Relaxed structures from a DFT study of the ligand transfer F* + AlCl(CH3)2 → Cl* + AlF(CH3)2, which hands Cl to a top Ga atom (originally bonded to 3 F and 2 O; already with 1 Cl in place of as many F) on fluorinated β-Ga2O3(010), with 11.6 F per nm²

They can include metastable forms and reference structures, such as a clean host or a free molecule. Learned potentials proposed many of the starting structures, and made any amorphous part.

A slab (AlC2Cl2F31Ga48H6O56), relaxed in r2SCAN+rVV10 with the first 48 atoms held:
146
Lattice="11.595 0 0 -2.9132 11.8541 0 0 0 30" pbc="T T F"
F 0.421 1.846 6.002
F 6.207 1.847 6.006
F 2.45 10.017 6.001
F 8.243 10.016 6
F 1.438 5.93 6.186
F 7.235 5.929 6.186
F 4.337 5.929 6.371
F 10.134 5.93 6.371
Ga 0.072 5.023 7.224
Ga 5.868 5.022 7.224
Ga 2.802 6.839 7.224
Ga 8.6 6.838 7.224
F 1.545 0.019 7.572
F 7.342 0.02 7.572
Ga 1.18 1.976 7.566
Ga 6.975 1.976 7.567
O 1.456 3.825 7.609
F 4.438 3.794 7.647
O 7.253 3.825 7.608
F 10.237 3.793 7.646
O 1.418 8.035 7.608
O 7.216 8.034 7.609
F -1.565 8.067 7.646
F 4.232 8.066 7.645
Ga 1.692 9.885 7.566
Ga 7.489 9.884 7.566
F 1.327 11.842 7.574
F 7.126 11.844 7.573
O 0.003 5.939 8.832
O 2.871 5.923 8.832
O 5.801 5.938 8.832
O 8.669 5.922 8.832
O 2.711 2.022 8.922
O 8.508 2.022 8.923
Ga 2.882 4.02 8.894
Ga 8.68 4.019 8.893
Ga -0.009 7.841 8.893
Ga 5.79 7.84 8.894
O 0.161 9.838 8.921
O 5.959 9.839 8.92
Ga 4.268 1.071 9.055
Ga 10.066 1.071 9.054
O 0.104 1.823 9.086
O 5.9 1.823 9.087
O 2.77 10.037 9.085
O 8.567 10.038 9.085
Ga -1.396 10.79 9.053
Ga 4.402 10.79 9.053
Ga 5.769 4.831 10.298
Ga -0.043 4.854 10.327
Ga 2.908 7.027 10.308
Ga 8.714 7.005 10.327
O 4.16 3.96 10.363
O 9.952 3.965 10.379
O -1.28 7.894 10.377
O 4.515 7.904 10.372
O 7.331 3.826 10.474
O 1.538 3.851 10.463
O 1.341 8.03 10.472
O 7.138 8.008 10.464
O 4.261 0.088 10.621
O 10.069 0.052 10.581
Ga 7.131 1.842 10.574
Ga 1.344 1.857 10.556
Ga 1.529 10.029 10.571
Ga 7.332 9.999 10.556
O -1.391 11.806 10.579
O 4.416 11.788 10.595
O 5.86 5.862 11.828
O 2.817 6.004 11.85
Ga 8.783 4.049 11.911
Ga 2.974 4.088 11.853
O 0.057 5.882 11.861
O 8.604 5.968 11.857
Ga -0.1 7.805 11.897
Ga 5.703 7.775 11.878
O 2.794 2.088 12.011
O 8.595 2.059 11.986
O 0.088 9.801 11.994
O 5.891 9.766 11.994
Ga 10.17 1.069 12.121
O 5.982 1.914 12.118
O 0.17 1.969 12.067
O 8.517 9.889 12.064
O 2.684 9.964 12.094
Ga -1.484 10.789 12.119
Ga 4.361 1.061 12.22
Ga 4.321 10.78 12.151
O 4.224 4.107 13.334
Ga 5.875 4.822 13.329
O 9.985 4.123 13.4
Ga 0.007 4.884 13.404
Ga 8.633 6.952 13.4
Ga 2.809 7.059 13.356
O -1.349 7.737 13.367
O 4.476 7.718 13.364
Ga 1.446 1.924 13.544
O 7.414 3.875 13.504
O 1.586 3.95 13.474
O 7.082 7.915 13.504
O 1.248 7.972 13.504
Ga 7.26 9.928 13.544
O 1.479 0.024 13.607
Ga 7.272 1.872 13.585
Ga 1.446 10.01 13.614
O 7.248 11.834 13.608
O 4.402 11.822 13.675
O 4.313 0.073 13.799
F 3.034 9.645 14.689
F -0.07 2.151 14.781
Ga 3.065 4.037 14.765
F 2.744 5.943 14.843
F 5.921 5.895 14.817
F 8.796 9.695 14.791
F 5.721 2.08 14.867
O 8.696 2.091 14.86
O 2.802 2.229 14.918
F 8.596 5.906 14.913
F 0.123 5.969 14.879
Ga 5.586 7.846 14.859
Ga -0.271 7.91 14.879
O 0.009 9.748 14.859
O 5.889 9.679 14.87
Ga 8.923 3.942 14.979
Ga 10.126 0.924 15.208
Ga -1.393 10.935 15.205
Ga 4.562 10.873 15.272
Ga 4.174 1.047 15.464
H 6.85 3.793 15.879
F 0.049 0.005 16.059
F 2.752 -0.001 16.289
F 10.072 4.05 16.308
F 4.076 4.477 16.271
F 6.038 11.808 16.277
F -1.037 7.76 16.444
F 4.931 7.611 16.468
Cl 3.094 11.532 16.754
C 7.007 4.037 16.934
H 7.483 5.011 17.056
H 7.619 3.264 17.401
Al 5.168 4.085 17.644
Cl 4.251 2.002 17.686
H 4.8 6.118 19.078
C 4.619 5.049 19.222
H 3.556 4.921 19.438
H 5.175 4.741 20.11

A slab (AlC2Cl2F31Ga48H6O56), relaxed in r2SCAN+rVV10 with the first 48 atoms held:
146
Lattice="11.595 0 0 -2.9132 11.8541 0 0 0 30" pbc="T T F"
F 0.421 1.846 6.002
F 6.207 1.847 6.006
F 2.45 10.017 6.001
F 8.243 10.016 6
F 1.438 5.93 6.186
F 7.235 5.929 6.186
F 4.337 5.929 6.371
F 10.134 5.93 6.371
Ga 0.072 5.023 7.224
Ga 5.868 5.022 7.224
Ga 2.802 6.839 7.224
Ga 8.6 6.838 7.224
F 1.545 0.019 7.572
F 7.342 0.02 7.572
Ga 1.18 1.976 7.566
Ga 6.975 1.976 7.567
O 1.456 3.825 7.609
F 4.438 3.794 7.647
O 7.253 3.825 7.608
F 10.237 3.793 7.646
O 1.418 8.035 7.608
O 7.216 8.034 7.609
F -1.565 8.067 7.646
F 4.232 8.066 7.645
Ga 1.692 9.885 7.566
Ga 7.489 9.884 7.566
F 1.327 11.842 7.574
F 7.126 11.844 7.573
O 0.003 5.939 8.832
O 2.871 5.923 8.832
O 5.801 5.938 8.832
O 8.669 5.922 8.832
O 2.711 2.022 8.922
O 8.508 2.022 8.923
Ga 2.882 4.02 8.894
Ga 8.68 4.019 8.893
Ga -0.009 7.841 8.893
Ga 5.79 7.84 8.894
O 0.161 9.838 8.921
O 5.959 9.839 8.92
Ga 4.268 1.071 9.055
Ga 10.066 1.071 9.054
O 0.104 1.823 9.086
O 5.9 1.823 9.087
O 2.77 10.037 9.085
O 8.567 10.038 9.085
Ga -1.396 10.79 9.053
Ga 4.402 10.79 9.053
Ga -0.037 4.838 10.307
Ga 5.759 4.849 10.327
Ga 2.908 7.019 10.314
Ga 8.716 7.008 10.322
O 4.153 3.971 10.385
O 9.952 3.959 10.369
O -1.285 7.905 10.372
O 4.522 7.885 10.376
O 1.54 3.849 10.469
O 7.326 3.834 10.475
O 1.34 8.027 10.466
O 7.138 8.003 10.465
O 4.268 0.081 10.614
O 10.063 0.058 10.583
Ga 7.124 1.845 10.577
Ga 1.348 1.864 10.556
Ga 1.531 10.022 10.563
Ga 7.329 10.002 10.556
O -1.387 11.81 10.576
O 4.408 11.792 10.595
O 0.048 5.888 11.826
Ga 2.988 4.088 11.912
Ga 8.764 4.057 11.879
O 5.857 5.838 11.886
O 2.803 6.005 11.856
O 8.606 5.971 11.854
Ga -0.103 7.806 11.886
Ga 5.715 7.761 11.882
O 2.796 2.084 11.996
O 8.58 2.07 11.991
O 0.089 9.795 11.984
O 5.894 9.772 11.985
Ga 10.162 1.08 12.121
O 5.969 1.937 12.121
O 0.17 1.964 12.071
O 2.693 9.937 12.081
O 8.519 9.893 12.06
Ga -1.483 10.787 12.111
Ga 4.32 10.772 12.145
Ga 4.358 1.063 12.201
O 10.006 4.095 13.344
Ga 0.026 4.872 13.339
O 4.481 7.752 13.349
O 4.144 4.155 13.445
Ga 5.812 4.815 13.427
Ga 8.625 6.97 13.39
Ga 2.829 7.053 13.361
O -1.344 7.735 13.369
Ga 1.463 1.916 13.535
O 1.58 3.932 13.481
O 7.089 7.946 13.49
O 1.254 7.962 13.5
Ga 7.256 9.934 13.537
O 1.466 0.016 13.601
Ga 7.249 1.877 13.595
O 7.389 3.885 13.564
Ga 1.443 9.987 13.587
O 7.241 11.839 13.607
O 4.33 0.035 13.749
O 4.392 11.824 13.665
F 3.031 9.655 14.701
F -0.084 2.162 14.807
F 0.106 5.927 14.835
F 6.028 5.987 14.836
O 0.003 9.745 14.839
F 8.794 9.692 14.804
F 5.738 2.045 14.888
O 8.691 2.091 14.857
O 2.85 2.16 14.853
Ga 8.949 3.937 14.872
F 8.643 5.903 14.888
F 2.831 6.036 14.886
Ga -0.24 7.899 14.864
Ga 5.561 7.87 14.86
O 5.886 9.697 14.877
Ga 2.942 4.038 14.953
Ga 10.109 0.912 15.211
Ga -1.395 10.932 15.194
Ga 4.534 10.877 15.261
Ga 4.186 0.992 15.397
F 0.035 0.007 16.062
H 0.953 3.962 16.141
F 4.623 4.308 16.083
F -0.155 11.833 16.283
F 5.99 11.816 16.279
F 9.79 4.072 16.408
F 4.793 7.683 16.431
F -0.819 7.702 16.501
Cl 3.011 11.591 16.722
C 1.812 4.259 16.753
H 1.571 5.27 17.089
H 1.653 3.547 17.583
Al 3.734 4.135 17.559
Cl 4.118 2.004 17.835
H 3.983 6.37 18.661
C 4.002 5.339 19.024
H 4.973 5.176 19.495
H 3.24 5.237 19.798

A slab (Cl2F30Ga48O56), relaxed in r2SCAN+rVV10 with the first 48 atoms held:
136
Lattice="11.595 0 0 -2.9132 11.8541 0 0 0 30" pbc="T T F"
F 0.421 1.846 6.002
F 6.207 1.847 6.006
F 2.45 10.017 6.001
F 8.243 10.016 6
F 1.438 5.93 6.186
F 7.235 5.929 6.186
F 4.337 5.929 6.371
F 10.134 5.93 6.371
Ga 0.072 5.023 7.224
Ga 5.868 5.022 7.224
Ga 2.802 6.839 7.224
Ga 8.6 6.838 7.224
F 1.545 0.019 7.572
F 7.342 0.02 7.572
Ga 1.18 1.976 7.566
Ga 6.975 1.976 7.567
O 1.456 3.825 7.609
F 4.438 3.794 7.647
O 7.253 3.825 7.608
F 10.237 3.793 7.646
O 1.418 8.035 7.608
O 7.216 8.034 7.609
F -1.565 8.067 7.646
F 4.232 8.066 7.645
Ga 1.692 9.885 7.566
Ga 7.489 9.884 7.566
F 1.327 11.842 7.574
F 7.126 11.844 7.573
O 0.003 5.939 8.832
O 2.871 5.923 8.832
O 5.801 5.938 8.832
O 8.669 5.922 8.832
O 2.711 2.022 8.922
O 8.508 2.022 8.923
Ga 2.882 4.02 8.894
Ga 8.68 4.019 8.893
Ga -0.009 7.841 8.893
Ga 5.79 7.84 8.894
O 0.161 9.838 8.921
O 5.959 9.839 8.92
Ga 4.268 1.071 9.055
Ga 10.066 1.071 9.054
O 0.104 1.823 9.086
O 5.9 1.823 9.087
O 2.77 10.037 9.085
O 8.567 10.038 9.085
Ga -1.396 10.79 9.053
Ga 4.402 10.79 9.053
Ga 5.763 4.847 10.322
Ga -0.035 4.851 10.324
Ga 2.908 7.012 10.321
Ga 8.707 7.009 10.323
O 4.156 3.972 10.379
O 9.956 3.969 10.373
O -1.284 7.893 10.373
O 4.514 7.89 10.374
O 7.335 3.844 10.472
O 1.539 3.852 10.47
O 1.337 8.017 10.47
O 7.132 8.009 10.468
O 4.263 0.067 10.596
O 10.063 0.058 10.585
Ga 1.345 1.861 10.556
Ga 7.138 1.852 10.563
Ga 1.533 10.009 10.563
Ga 7.328 10.001 10.558
O -1.392 11.803 10.584
O 4.409 11.793 10.594
Ga 2.984 4.082 11.9
Ga 8.784 4.07 11.891
O 0.063 5.878 11.862
O 5.861 5.864 11.867
O 2.809 5.995 11.866
O 8.607 5.983 11.861
Ga -0.112 7.792 11.891
Ga 5.689 7.779 11.89
O 2.791 2.089 11.983
O 8.588 2.08 11.984
O 0.085 9.781 11.984
O 5.883 9.774 11.988
Ga 4.361 1.08 12.148
Ga 10.16 1.079 12.124
O 5.973 1.945 12.083
O 0.165 1.97 12.069
O 2.698 9.914 12.083
O 8.506 9.891 12.07
Ga -1.488 10.779 12.122
Ga 4.311 10.778 12.144
O 4.213 4.122 13.39
O 10.022 4.114 13.368
Ga 5.856 4.85 13.399
Ga 0.055 4.874 13.4
Ga 2.814 7.014 13.394
Ga 8.618 6.988 13.397
O 4.452 7.749 13.366
O -1.351 7.752 13.366
Ga 1.434 1.919 13.541
O 1.613 3.926 13.53
O 7.412 3.902 13.536
O 7.061 7.938 13.519
O 1.256 7.96 13.532
Ga 7.238 9.941 13.549
O 1.451 0.012 13.609
Ga 7.247 1.899 13.567
Ga 1.43 9.96 13.571
O 7.22 11.846 13.612
O 4.319 0.009 13.659
O 4.36 11.847 13.655
O 2.836 2.125 14.826
F 5.681 2.111 14.772
O 8.674 2.099 14.846
F -0.106 2.157 14.801
F 3.003 9.738 14.779
F 8.78 9.705 14.8
Ga 8.943 3.948 14.884
Ga 3.13 3.972 14.91
F 2.774 5.937 14.879
F 5.903 5.939 14.879
F 8.585 5.91 14.88
F 0.081 5.955 14.88
Ga -0.276 7.915 14.884
Ga 5.54 7.884 14.878
O 5.843 9.726 14.858
O 0.002 9.763 14.851
Ga 10.083 0.92 15.218
Ga -1.407 10.944 15.217
Ga 4.182 0.942 15.264
Ga 4.496 10.921 15.259
F -0.001 0.004 16.067
F 2.766 0.033 16.281
F 5.913 11.833 16.281
F -1.041 7.779 16.446
F 4.759 7.763 16.435
F 9.693 4.085 16.453
Cl 5.8 0 16.694
Cl 3.993 4.052 16.866
